Relaxed structures: Pmmn Cu3Sn(001) on F-43m AlP(100)

4 cells of Cu3Sn(001) on 6 of AlP(100), with [010] along [001]; the film is strained by +0.1% and −4.3% in the plane and +2.9% along its normal. The learned potential PET-MAD placed the film on the substrate, for up to three pairs of terminations. DFT then relaxed up to 6 Å on each side of the interface, with the rest of the substrate held and the rest of the film rigid, and the same atoms of each slab alone.

The interface (42 Al, 72 Cu, 42 P and 24 Sn atoms), relaxed in r2SCAN+rVV10:
180
Lattice="3.8633 3.8633 0 -11.59 11.59 0 0 0 48" pbc="T T F"
P -1.929 3.85 7.299
P -5.793 7.714 7.299
P -9.656 11.577 7.299
Al -3.37 3.862 8.991
Al -0.495 3.865 8.995
Al -7.234 7.725 8.991
Al -4.359 7.729 8.995
Al -11.097 11.588 8.991
Al -8.222 11.592 8.995
P 0.002 1.931 10.263
P -3.861 5.794 10.263
P -0.003 5.797 10.266
P -7.725 9.658 10.263
P -3.867 9.661 10.266
P -7.73 13.524 10.266
Al 1.932 1.963 11.646
Al -1.931 5.826 11.646
Al 1.933 5.763 11.642
Al -1.93 9.626 11.642
Al -5.795 9.689 11.646
Al -5.793 13.489 11.642
P -1.931 3.861 12.982
P 1.931 3.864 13.021
P -5.794 7.724 12.982
P -1.932 7.727 13.021
P -9.658 11.587 12.982
P -5.795 11.59 13.021
Al 0 0 14.363
Al -3.863 3.863 14.363
Al 0 3.863 14.363
Al -7.727 7.727 14.363
Al -3.863 7.727 14.363
Al -7.727 11.59 14.363
P 0 1.932 15.729
P -3.863 5.795 15.729
P 0 5.795 15.729
P -7.727 9.658 15.729
P -3.863 9.658 15.729
P -7.727 13.522 15.729
Al -1.932 1.932 17.095
Al 1.932 1.932 17.095
Al -5.795 5.795 17.095
Al -1.932 5.795 17.095
Al -9.658 9.658 17.095
Al -5.795 9.658 17.095
P -1.932 3.863 18.461
P 1.932 3.863 18.461
P -5.795 7.727 18.461
P -1.932 7.727 18.461
P -9.658 11.59 18.461
P -5.795 11.59 18.461
Al 0 0 19.827
Al -3.863 3.863 19.827
Al 0 3.863 19.827
Al -7.727 7.727 19.827
Al -3.863 7.727 19.827
Al -7.727 11.59 19.827
P -7.73 9.658 21.115
P -0.065 1.939 21.219
P -3.805 5.788 21.22
P -3.841 9.664 21.166
P -7.754 13.515 21.166
P -0.004 5.795 21.268
Al -5.815 9.69 22.446
Al -5.781 13.489 22.448
Al 1.895 1.915 22.52
Al -5.765 5.81 22.521
Al -1.918 5.784 22.696
Al 1.909 5.807 22.694
P -5.824 7.803 23.795
P -9.64 11.514 23.797
P -5.799 11.589 23.825
P 1.949 3.77 23.977
P -1.959 7.819 23.981
P -1.94 3.863 24.198
Al -7.735 7.754 25.165
Al -3.973 8.095 25.238
Al -7.728 11.554 25.163
Al -7.631 15.082 25.236
Al 0.101 3.491 25.476
Al -3.978 4.238 25.486
P -7.744 9.655 26.539
P 0.746 1.406 26.557
P -4.649 6.325 26.557
Sn -4.309 10.03 27.394
Sn -7.323 13.147 27.391
Sn 1.274 4.579 27.659
Sn -1.317 7.008 27.659
Cu -6.295 8.184 27.773
Cu -9.2 11.128 27.774
Cu -0.609 2.483 27.968
Cu -3.297 5.238 27.964
Cu 3.779 3.911 28.429
Cu -3.823 7.675 28.431
Cu -6.711 10.648 28.402
Cu -4.921 12.53 28.401
Cu 1.882 1.971 28.477
Cu -1.922 9.615 28.478
Cu -2.833 2.997 28.786
Cu -1.074 4.726 28.786
Cu -5.305 9.172 29.92
Cu -3.438 11.08 29.89
Cu -8.197 12.095 29.891
Cu -6.332 14.002 29.916
Cu 0.509 3.4 30.08
Cu 2.379 5.272 30.131
Cu -2.426 6.314 30.131
Cu -0.554 8.185 30.08
Cu -2.943 8.709 30.609
Cu -5.818 11.588 30.576
Cu -8.693 14.467 30.608
Cu -0.023 5.793 30.83
Sn -7.75 9.656 30.926
Sn -4.879 6.773 30.987
Sn -10.621 12.539 30.986
Sn -1.955 3.861 31.144
Sn -4.381 10.149 32.415
Sn -7.257 13.026 32.415
Sn 1.445 4.317 32.503
Sn -1.493 7.268 32.503
Cu -0.487 2.391 32.831
Cu -3.424 5.331 32.831
Cu -6.303 8.211 32.795
Cu -9.198 11.101 32.795
Cu -0.004 0.017 33.461
Cu 1.887 1.91 33.462
Cu -2.901 2.915 33.461
Cu -1.01 4.807 33.462
Cu -5.799 5.812 33.461
Cu -3.908 7.705 33.462
Cu -8.696 8.71 33.461
Cu -6.805 10.602 33.462
Cu 0.48 3.397 34.959
Cu 2.371 5.29 34.959
Cu -2.417 6.295 34.959
Cu -0.526 8.187 34.959
Cu -5.315 9.193 34.959
Cu -3.424 11.085 34.959
Cu -8.212 12.09 34.959
Cu -6.321 13.982 34.959
Cu 2.874 2.894 35.657
Cu -0.024 5.792 35.657
Cu -2.921 8.689 35.657
Cu -5.819 11.586 35.657
Sn 0.942 0.964 35.902
Sn -1.956 3.861 35.902
Sn -4.853 6.759 35.902
Sn -7.751 9.656 35.902
Sn 1.427 4.344 37.38
Sn -1.47 7.241 37.38
Sn -4.368 10.139 37.38
Sn -7.265 13.036 37.38
Cu -0.505 2.413 37.69
Cu -3.403 5.31 37.69
Cu -6.3 8.207 37.69
Cu -9.198 11.105 37.69
Cu 0.015 0.035 38.321
Cu 1.873 1.892 38.323
Cu -2.882 2.932 38.321
Cu -1.025 4.79 38.323
Cu -5.78 5.83 38.321
Cu -3.922 7.687 38.323
Cu -8.677 8.727 38.321
Cu -6.82 10.585 38.323
Cu 0.488 3.402 39.828
Cu 2.368 5.284 39.827
Cu -2.41 6.3 39.828
Cu -0.53 8.182 39.827
Cu -5.307 9.197 39.828
Cu -3.427 11.079 39.827
Cu -8.205 12.095 39.828
Cu -6.325 13.977 39.827
Cu 2.878 2.894 40.396
Cu -0.02 5.792 40.396
Cu -2.917 8.689 40.396
Cu -5.815 11.587 40.396
Sn 0.942 0.964 40.826
Sn -1.956 3.862 40.826
Sn -4.853 6.759 40.826
Sn -7.751 9.657 40.826

The strained slab of Pmmn Cu3Sn(001) alone (72 Cu and 24 Sn atoms), relaxed in r2SCAN+rVV10:
96
Lattice="3.8633 3.8633 0 -11.59 11.59 0 0 0 26.88" pbc="T T F"
Sn 1.418 4.344 6.7
Sn -1.48 7.241 6.7
Sn -4.377 10.139 6.7
Sn -7.275 13.036 6.7
Cu -0.514 2.412 7.17
Cu -3.412 5.31 7.17
Cu -6.309 8.207 7.17
Cu -9.207 11.105 7.17
Cu 1.884 1.913 7.758
Cu 3.849 3.877 7.758
Cu -1.014 4.81 7.758
Cu 0.951 6.775 7.758
Cu -3.911 7.708 7.758
Cu -1.946 9.672 7.758
Cu -6.809 10.605 7.758
Cu -4.844 12.57 7.758
Cu 0.492 3.418 9.228
Cu 2.343 5.269 9.228
Cu -2.405 6.316 9.228
Cu -0.555 8.166 9.228
Cu -5.303 9.213 9.228
Cu -3.452 11.064 9.228
Cu -8.2 12.111 9.228
Cu -6.35 13.961 9.228
Cu 2.866 2.895 9.898
Cu -0.031 5.792 9.898
Cu -2.929 8.69 9.898
Cu -5.826 11.587 9.898
Sn 0.934 0.963 10.235
Sn -1.963 3.861 10.235
Sn -4.861 6.758 10.235
Sn -7.758 9.656 10.235
Sn 1.416 4.343 11.697
Sn -1.481 7.24 11.697
Sn -4.379 10.138 11.697
Sn -7.276 13.035 11.697
Cu -0.515 2.411 12.025
Cu -3.413 5.309 12.025
Cu -6.311 8.206 12.025
Cu -9.208 11.104 12.025
Cu -0.013 0.016 12.683
Cu 1.879 1.909 12.684
Cu -2.91 2.914 12.683
Cu -1.019 4.806 12.684
Cu -5.808 5.811 12.683
Cu -3.916 7.704 12.684
Cu -8.705 8.709 12.683
Cu -6.814 10.601 12.684
Cu 0.472 3.397 14.18
Cu 2.362 5.289 14.18
Cu -2.426 6.294 14.18
Cu -0.535 8.186 14.18
Cu -5.323 9.192 14.18
Cu -3.433 11.084 14.18
Cu -8.221 12.089 14.18
Cu -6.33 13.981 14.18
Cu 2.865 2.893 14.878
Cu -0.032 5.791 14.878
Cu -2.93 8.688 14.878
Cu -5.827 11.586 14.878
Sn 0.933 0.963 15.124
Sn -1.965 3.86 15.124
Sn -4.862 6.758 15.124
Sn -7.76 9.655 15.124
Sn 1.418 4.343 16.602
Sn -1.479 7.24 16.602
Sn -4.377 10.138 16.602
Sn -7.274 13.035 16.602
Cu -0.514 2.412 16.911
Cu -3.411 5.309 16.911
Cu -6.309 8.207 16.911
Cu -9.206 11.104 16.911
Cu 0.006 0.034 17.542
Cu 1.864 1.891 17.545
Cu -2.891 2.931 17.542
Cu -1.034 4.789 17.545
Cu -5.789 5.829 17.542
Cu -3.931 7.686 17.545
Cu -8.686 8.726 17.542
Cu -6.829 10.584 17.545
Cu 0.479 3.401 19.05
Cu 2.359 5.283 19.048
Cu -2.418 6.299 19.05
Cu -0.538 8.181 19.048
Cu -5.316 9.196 19.05
Cu -3.436 11.078 19.048
Cu -8.213 12.094 19.05
Cu -6.333 13.976 19.048
Cu 2.869 2.893 19.618
Cu -0.029 5.791 19.618
Cu -2.926 8.688 19.618
Cu -5.824 11.586 19.618
Sn 0.933 0.963 20.047
Sn -1.965 3.861 20.047
Sn -4.862 6.758 20.047
Sn -7.76 9.656 20.047

The interface (42 Al, 72 Cu, 42 P and 24 Sn atoms), relaxed in r2SCAN+rVV10:
180
Lattice="3.8633 3.8633 0 -11.59 11.59 0 0 0 46.08" pbc="T T F"
P -1.929 3.616 7.023
P 1.932 4.116 7.024
P -5.792 7.479 7.023
P -1.931 7.98 7.024
P -9.656 11.343 7.023
P -5.794 11.843 7.024
Al 1.935 1.935 7.051
Al -1.928 5.798 7.051
Al -5.791 9.661 7.051
Al 0.001 0 8.431
Al -3.862 3.863 8.431
Al 0 3.86 8.434
Al -7.725 7.727 8.431
Al -3.864 7.724 8.434
Al -7.727 11.587 8.434
P 0.018 1.929 9.824
P -3.846 5.792 9.824
P -0.017 5.794 9.822
P -7.709 9.656 9.824
P -3.88 9.657 9.822
P -7.743 13.521 9.822
Al -1.929 5.795 11.199
Al 1.932 5.794 11.174
Al -5.792 9.659 11.199
Al -1.932 9.657 11.174
Al -9.655 13.522 11.199
Al -5.795 13.521 11.174
P -1.932 3.863 12.551
P 1.932 3.863 12.551
P -5.795 7.727 12.551
P -1.932 7.727 12.551
P -9.658 11.59 12.551
P -5.795 11.59 12.551
Al 0 0 13.917
Al -3.863 3.863 13.917
Al 0 3.863 13.917
Al -7.727 7.727 13.917
Al -3.863 7.727 13.917
Al -7.727 11.59 13.917
P 0 1.932 15.283
P -3.863 5.795 15.283
P 0 5.795 15.283
P -7.727 9.658 15.283
P -3.863 9.658 15.283
P -7.727 13.522 15.283
Al -1.932 1.932 16.649
Al 1.932 1.932 16.649
Al -5.795 5.795 16.649
Al -1.932 5.795 16.649
Al -9.658 9.658 16.649
Al -5.795 9.658 16.649
P -1.932 3.863 18.015
P 1.932 3.863 18.015
P -5.795 7.727 18.015
P -1.932 7.727 18.015
P -9.658 11.59 18.015
P -5.795 11.59 18.015
Al -3.863 7.727 19.329
Al 0 0 19.439
Al 0.005 3.824 19.4
Al -3.865 3.865 19.359
Al -7.724 7.726 19.359
Al -7.731 11.63 19.399
P -3.884 5.823 20.679
P -0.008 5.79 20.694
P -3.84 9.631 20.68
P -7.713 9.665 20.692
P 0.032 1.924 20.868
P -7.757 13.53 20.868
Al -1.957 5.821 22.019
Al -5.766 9.639 22.021
Al -5.793 5.795 22.055
Al 1.867 5.851 22.118
Al -9.589 9.6 22.114
Al 1.933 1.934 22.355
P -2.26 3.962 23.376
P -5.788 7.711 23.428
P -1.917 7.745 23.429
P -5.442 11.497 23.373
P 1.707 4.016 23.632
P -9.415 11.44 23.622
Al -0.432 4.383 24.675
Al -3.85 7.732 24.708
Al -7.273 11.093 24.668
Sn -4.178 4.296 25.504
Sn -3.489 11.177 25.522
Sn -1.296 1.349 25.877
Sn -10.24 10.265 25.88
Cu -2.354 6.242 26.191
Cu -5.311 9.235 26.199
Cu 0.594 3.261 26.521
Cu -8.258 12.216 26.534
Cu 0.07 5.777 26.706
Cu -4.785 6.695 26.748
Cu -2.885 8.774 26.746
Cu -7.74 9.702 26.706
Cu -1.83 3.841 26.846
Cu -5.837 11.639 26.839
Cu -10.645 12.527 27.128
Cu -8.614 14.541 27.13
Cu -1.342 7.365 28.159
Cu -6.323 8.114 28.161
Cu -3.351 5.307 28.345
Cu -4.313 10.173 28.347
Cu 1.551 4.48 28.425
Cu -9.221 10.999 28.431
Cu -0.485 2.432 28.604
Cu -7.179 13.051 28.609
Cu -5.765 5.807 28.929
Cu -2.886 2.957 28.985
Cu -8.643 8.659 28.986
Sn -3.833 7.739 29.243
Sn -0.931 4.933 29.275
Sn -6.735 10.548 29.271
Cu -11.561 11.604 29.309
Sn -9.628 13.535 29.374
Sn -4.34 4.362 30.773
Sn -7.189 7.255 30.773
Sn -1.466 1.481 30.896
Sn -10.063 10.138 30.898
Cu 0.488 3.404 31.114
Cu -2.395 6.289 31.125
Cu -5.271 9.193 31.125
Cu -8.153 12.078 31.115
Cu -1.881 3.897 31.784
Cu 0.01 5.789 31.785
Cu -4.779 6.794 31.784
Cu -2.887 8.687 31.785
Cu -7.676 9.692 31.784
Cu -5.785 11.584 31.785
Cu -10.573 12.589 31.784
Cu -8.682 14.482 31.785
Cu -0.472 2.409 33.281
Cu 1.501 4.38 33.281
Cu -3.369 5.306 33.281
Cu -1.397 7.277 33.281
Cu -6.267 8.204 33.281
Cu -4.294 10.175 33.281
Cu -9.165 11.101 33.281
Cu -7.192 13.072 33.281
Cu -2.867 2.91 33.979
Cu -5.764 5.808 33.979
Cu -8.662 8.705 33.979
Cu -11.559 11.603 33.979
Sn -0.936 4.843 34.224
Sn -3.833 7.741 34.224
Sn -6.731 10.639 34.224
Sn -9.628 13.536 34.224
Sn -1.416 1.463 35.703
Sn -4.313 4.36 35.703
Sn -7.211 7.258 35.703
Sn -10.108 10.155 35.703
Cu 0.515 3.395 36.012
Cu -2.382 6.292 36.012
Cu -5.28 9.19 36.012
Cu -8.177 12.087 36.012
Cu -1.862 3.914 36.643
Cu -0.005 5.772 36.645
Cu -4.76 6.812 36.643
Cu -2.902 8.669 36.645
Cu -7.657 9.709 36.643
Cu -5.8 11.567 36.645
Cu -10.555 12.607 36.643
Cu -8.697 14.464 36.645
Cu -0.475 2.403 38.149
Cu -3.373 5.301 38.149
Cu -6.27 8.198 38.149
Cu -9.168 11.096 38.149
Cu 1.508 4.384 38.151
Cu -1.389 7.282 38.151
Cu -4.287 10.179 38.151
Cu -7.184 13.077 38.151
Cu -2.863 2.911 38.719
Cu -5.76 5.808 38.719
Cu -8.658 8.706 38.719
Cu -11.555 11.603 38.719
Sn -0.935 4.844 39.148
Sn -3.833 7.742 39.148
Sn -6.73 10.639 39.148
Sn -9.628 13.537 39.148
